Relaxed structures: P63/mmc Na3Sb(10-10) on Pnma Mg2SiO4(010)

2 cells of Na3Sb(10-10) on 2 of Mg2SiO4(010), with [0001] along [001]; the film is strained by +0.5% and −4.5% in the plane and +1.5% along its normal. The learned potential PET-MAD placed the film on the substrate, for up to three pairs of terminations. DFT then relaxed up to 6 Å on each side of the interface, with the rest of the substrate held and the rest of the film rigid, and the same atoms of each slab alone.

The interface (56 Mg, 60 Na, 112 O, 20 Sb and 28 Si atoms), relaxed in r2SCAN+rVV10:
276
Lattice="9.4787 0 0 0 10.1157 0 0 0 57.6" pbc="T T F"
O 1.062 3.768 6.615
O 5.802 3.768 6.615
Mg 2.086 5.651 6.761
Mg 6.825 5.651 6.761
O 1.823 7.704 6.92
O 6.562 7.704 6.92
O 1.594 0.414 7.722
O 6.334 0.414 7.722
Si 0.249 4.173 7.941
Si 4.988 4.173 7.941
O 3.362 4.26 7.878
O 8.102 4.26 7.878
Si 2.214 9.009 7.876
Si 6.953 9.009 7.876
Mg 2.242 2.263 8.011
Mg 6.981 2.263 8.011
O 3.809 9.069 8.002
O 8.549 9.069 8.002
O 0.855 5.669 8.247
O 5.594 5.669 8.247
Mg 0.11 7.458 8.337
Mg 4.849 7.458 8.337
O 0.948 3.333 9.187
O 5.687 3.333 9.187
Mg 0.117 0.087 9.255
Mg 4.856 0.087 9.255
O 1.416 8.575 9.308
O 6.155 8.575 9.308
Mg 2.311 5 9.535
Mg 7.05 5 9.535
O 3.425 1.701 9.623
O 8.165 1.701 9.623
O 3.618 6.706 9.719
O 8.358 6.706 9.719
Si 2.749 0.947 10.922
Si 7.488 0.947 10.922
O 1.131 0.96 10.908
O 5.87 0.96 10.908
Mg 2.36 7.91 10.948
Mg 7.1 7.91 10.948
O 3.479 9.595 10.938
O 8.218 9.595 10.938
Mg 0.035 2.769 10.958
Mg 4.774 2.769 10.958
O 3.674 4.487 10.96
O 8.414 4.487 10.96
O 1.244 5.959 10.99
Si 4.374 5.991 10.976
O 5.984 5.959 10.99
Si 9.113 5.991 10.976
O 3.432 1.654 12.256
O 8.172 1.654 12.256
O 3.677 6.712 12.256
O 8.416 6.712 12.256
Mg 0 0 12.443
Mg 4.739 0 12.443
Mg 2.37 5.058 12.443
Mg 7.109 5.058 12.443
O 1.063 3.404 12.63
O 5.802 3.404 12.63
O 1.307 8.461 12.63
O 6.046 8.461 12.63
O 1.316 0.549 13.928
O 6.056 0.549 13.928
Mg 2.41 2.262 13.928
Mg 7.15 2.262 13.928
Si 0.347 4.107 13.928
O 3.471 4.131 13.928
Si 5.087 4.107 13.928
O 8.21 4.131 13.928
O 1.053 5.607 13.928
O 5.793 5.607 13.928
Mg 4.699 7.32 13.928
Mg 9.438 7.32 13.928
Si 2.022 9.165 13.928
O 3.638 9.189 13.928
Si 6.762 9.165 13.928
O 8.377 9.189 13.928
O 1.063 3.404 15.226
O 5.802 3.404 15.226
O 1.307 8.461 15.226
O 6.046 8.461 15.226
Mg 0 0 15.413
Mg 4.739 0 15.413
Mg 2.37 5.058 15.413
Mg 7.109 5.058 15.413
O 3.432 1.654 15.6
O 8.172 1.654 15.6
O 3.677 6.712 15.6
O 8.416 6.712 15.6
O 1.101 0.926 16.898
O 5.841 0.926 16.898
Si 2.717 0.951 16.898
Si 7.456 0.951 16.898
Mg 0.041 2.796 16.898
Mg 4.78 2.796 16.898
O 3.686 4.509 16.898
O 8.425 4.509 16.898
O 1.268 5.984 16.898
Si 4.392 6.009 16.898
O 6.008 5.984 16.898
Si 9.132 6.009 16.898
Mg 2.329 7.854 16.898
Mg 7.068 7.854 16.898
O 3.423 9.567 16.898
O 8.162 9.567 16.898
O 3.432 1.654 18.197
O 8.172 1.654 18.197
O 3.677 6.712 18.197
O 8.416 6.712 18.197
Mg 0 0 18.383
Mg 4.739 0 18.383
Mg 2.37 5.058 18.383
Mg 7.109 5.058 18.383
O 1.063 3.404 18.57
O 5.802 3.404 18.57
O 1.307 8.461 18.57
O 6.046 8.461 18.57
O 1.316 0.549 19.869
O 6.056 0.549 19.869
Mg 2.41 2.262 19.869
Mg 7.15 2.262 19.869
Si 0.347 4.107 19.869
O 3.471 4.131 19.869
Si 5.087 4.107 19.869
O 8.21 4.131 19.869
O 1.053 5.607 19.869
O 5.793 5.607 19.869
Mg 4.699 7.32 19.869
Mg 9.438 7.32 19.869
Si 2.022 9.165 19.869
O 3.638 9.189 19.869
Si 6.762 9.165 19.869
O 8.377 9.189 19.869
O 1.063 3.404 21.167
O 5.802 3.404 21.167
O 1.307 8.461 21.167
O 6.046 8.461 21.167
Mg 0 0 21.354
Mg 4.739 0 21.354
Mg 2.37 5.058 21.354
Mg 7.109 5.058 21.354
O 3.432 1.654 21.541
O 8.172 1.654 21.541
O 3.677 6.712 21.541
O 8.416 6.712 21.541
Si 2.728 0.941 22.831
Si 7.472 0.945 22.85
Mg 0.025 2.791 22.806
O 3.663 4.5 22.845
O 8.399 4.496 22.829
Si 4.378 5.987 22.826
Si 9.116 5.982 22.837
Mg 2.319 7.885 22.846
Mg 7.086 7.872 22.811
O 3.445 9.575 22.846
O 8.185 9.575 22.847
O 1.115 0.942 22.871
O 5.856 0.966 22.858
Mg 4.79 2.813 22.85
O 1.251 5.988 22.865
O 5.991 5.981 22.876
O 3.455 1.682 24.11
O 8.181 1.67 24.14
O 3.635 6.689 24.11
O 8.417 6.663 24.155
Mg 4.738 0.066 24.42
O 1.058 3.462 24.431
Mg 7.096 5.048 24.401
Mg 2.37 5.075 24.389
O 6.034 8.523 24.387
Mg 0.02 0.026 24.464
O 1.345 8.528 24.497
O 5.735 3.519 24.558
Mg 4.724 7.466 25.518
Mg 2.269 2.267 25.565
Mg 0.147 7.332 25.647
Mg 7.013 2.275 25.716
Si 6.787 9.124 25.744
O 6.171 0.51 25.83
Si 0.313 4.044 25.784
O 8.192 4.032 25.803
O 8.386 9.013 25.758
O 3.67 9.134 25.827
O 1.457 0.54 25.929
Si 2.057 9.135 25.896
O 3.429 4.068 25.957
Si 5.068 4.088 25.968
O 1.025 5.528 25.952
O 5.609 5.665 26.006
O 6.088 8.207 26.898
O 1.003 3.184 26.989
O 1.42 8.181 27.029
O 5.76 3.217 27.113
Mg 6.585 6.489 27.527
Mg 2.246 4.619 27.555
Na 4.997 9.943 27.943
Na 9.001 9.2 27.951
Na 8.068 3.803 28.122
Na 1.411 1.691 28.801
Na 1.784 7.366 29.092
Na 5.383 2.86 29.327
Sb 7.98 1.315 29.575
Sb 8.208 6.528 29.578
Sb 2.873 4.373 30.261
Na 5.097 6.436 30.413
Sb 3.397 9.258 30.844
Na 6.503 9.214 30.89
Na 9.249 3.942 31.017
Na 0.21 9.498 31.224
Na 3.201 1.801 32.119
Na 2.684 6.729 32.374
Na 7.548 1.709 32.5
Na 7.954 6.681 32.548
Na 1.725 4.199 34.056
Na 4.874 4.199 34.054
Sb 8.039 4.197 34.099
Na 1.725 9.257 34.056
Na 4.874 9.257 34.054
Sb 8.039 9.255 34.099
Na 0.135 1.668 35.607
Sb 3.3 1.67 35.564
Na 6.464 1.672 35.608
Na 0.135 6.726 35.607
Sb 3.3 6.728 35.564
Na 6.464 6.729 35.608
Na 3.3 4.2 37.157
Na 8.039 4.198 37.162
Na 3.3 9.258 37.157
Na 8.039 9.255 37.162
Na 1.725 1.67 38.713
Na 4.874 1.67 38.712
Na 1.725 6.728 38.713
Na 4.874 6.728 38.712
Sb 8.039 1.669 38.756
Sb 8.039 6.726 38.756
Sb 3.3 4.199 40.221
Sb 3.3 9.257 40.221
Na 0.135 4.197 40.265
Na 6.464 4.2 40.266
Na 0.135 9.255 40.265
Na 6.464 9.258 40.266
Na 3.3 1.671 41.815
Na 8.039 1.669 41.82
Na 3.3 6.729 41.815
Na 8.039 6.727 41.82
Na 1.725 4.199 43.371
Na 4.874 4.199 43.369
Sb 8.039 4.197 43.414
Na 1.725 9.257 43.371
Na 4.874 9.257 43.369
Sb 8.039 9.255 43.414
Na 0.135 1.668 44.922
Sb 3.3 1.67 44.879
Na 6.464 1.672 44.923
Na 0.135 6.726 44.922
Sb 3.3 6.728 44.879
Na 6.464 6.729 44.923
Na 3.309 4.199 46.434
Na 3.309 9.257 46.434
Na 8.044 4.196 46.514
Na 8.044 9.254 46.514
Na 1.72 1.67 47.983
Na 4.874 1.67 47.972
Na 1.72 6.728 47.983
Na 4.874 6.728 47.972
Sb 8.036 1.67 48.224
Sb 8.036 6.728 48.224
Na 0.183 4.199 49.482
Sb 3.298 4.206 49.465
Na 6.411 4.2 49.486
Na 0.183 9.257 49.482
Sb 3.298 9.264 49.465
Na 6.411 9.258 49.486
Na 3.321 1.678 51.048
Na 3.321 6.736 51.048

The strained slab of P63/mmc Na3Sb(10-10) alone (60 Na and 20 Sb atoms), relaxed in r2SCAN+rVV10:
80
Lattice="9.4787 0 0 0 10.1157 0 0 0 38.4" pbc="T T F"
Na 8.048 4.197 7.642
Na 8.048 9.255 7.642
Na 1.666 1.66 9.203
Na 4.918 1.663 9.207
Sb 8.032 1.667 9.224
Na 1.666 6.718 9.203
Na 4.918 6.721 9.207
Sb 8.032 6.725 9.224
Sb 3.293 4.191 10.466
Sb 3.293 9.249 10.466
Na 0.131 4.19 10.715
Na 6.457 4.189 10.712
Na 0.131 9.247 10.715
Na 6.457 9.247 10.712
Na 3.294 1.659 12.174
Na 3.294 6.717 12.174
Na 8.032 1.66 12.254
Na 8.032 6.718 12.254
Na 1.718 4.19 13.766
Na 4.867 4.19 13.764
Sb 8.032 4.189 13.809
Na 1.718 9.248 13.766
Na 4.867 9.248 13.764
Sb 8.032 9.247 13.809
Na 0.128 1.659 15.318
Sb 3.292 1.661 15.274
Na 6.456 1.663 15.319
Na 0.128 6.717 15.318
Sb 3.292 6.719 15.274
Na 6.456 6.721 15.319
Na 3.292 4.191 16.868
Na 8.032 4.189 16.872
Na 3.292 9.249 16.868
Na 8.032 9.247 16.872
Na 1.718 1.661 18.424
Na 4.867 1.661 18.422
Na 1.718 6.719 18.424
Na 4.867 6.719 18.422
Sb 8.032 1.66 18.466
Sb 8.032 6.718 18.466
Sb 3.292 4.19 19.932
Sb 3.292 9.248 19.932
Na 0.128 4.188 19.975
Na 6.456 4.192 19.976
Na 0.128 9.246 19.975
Na 6.456 9.249 19.976
Na 3.292 1.663 21.525
Na 8.032 1.66 21.53
Na 3.292 6.72 21.525
Na 8.032 6.718 21.53
Na 1.718 4.19 23.081
Na 4.867 4.19 23.079
Sb 8.032 4.189 23.124
Na 1.718 9.248 23.081
Na 4.867 9.248 23.079
Sb 8.032 9.247 23.124
Na 0.128 1.659 24.633
Sb 3.292 1.661 24.589
Na 6.456 1.663 24.634
Na 0.128 6.717 24.633
Sb 3.292 6.719 24.589
Na 6.456 6.721 24.634
Na 3.301 4.19 26.144
Na 3.301 9.248 26.144
Na 8.036 4.188 26.224
Na 8.036 9.245 26.224
Na 1.712 1.661 27.693
Na 4.866 1.662 27.683
Na 1.712 6.719 27.693
Na 4.866 6.72 27.683
Sb 8.029 1.662 27.935
Sb 8.029 6.72 27.935
Na 0.175 4.191 29.192
Sb 3.291 4.198 29.175
Na 6.403 4.191 29.196
Na 0.175 9.249 29.192
Na 6.403 9.249 29.196
Sb 3.291 9.255 29.175
Na 3.313 1.669 30.758
Na 3.313 6.727 30.758
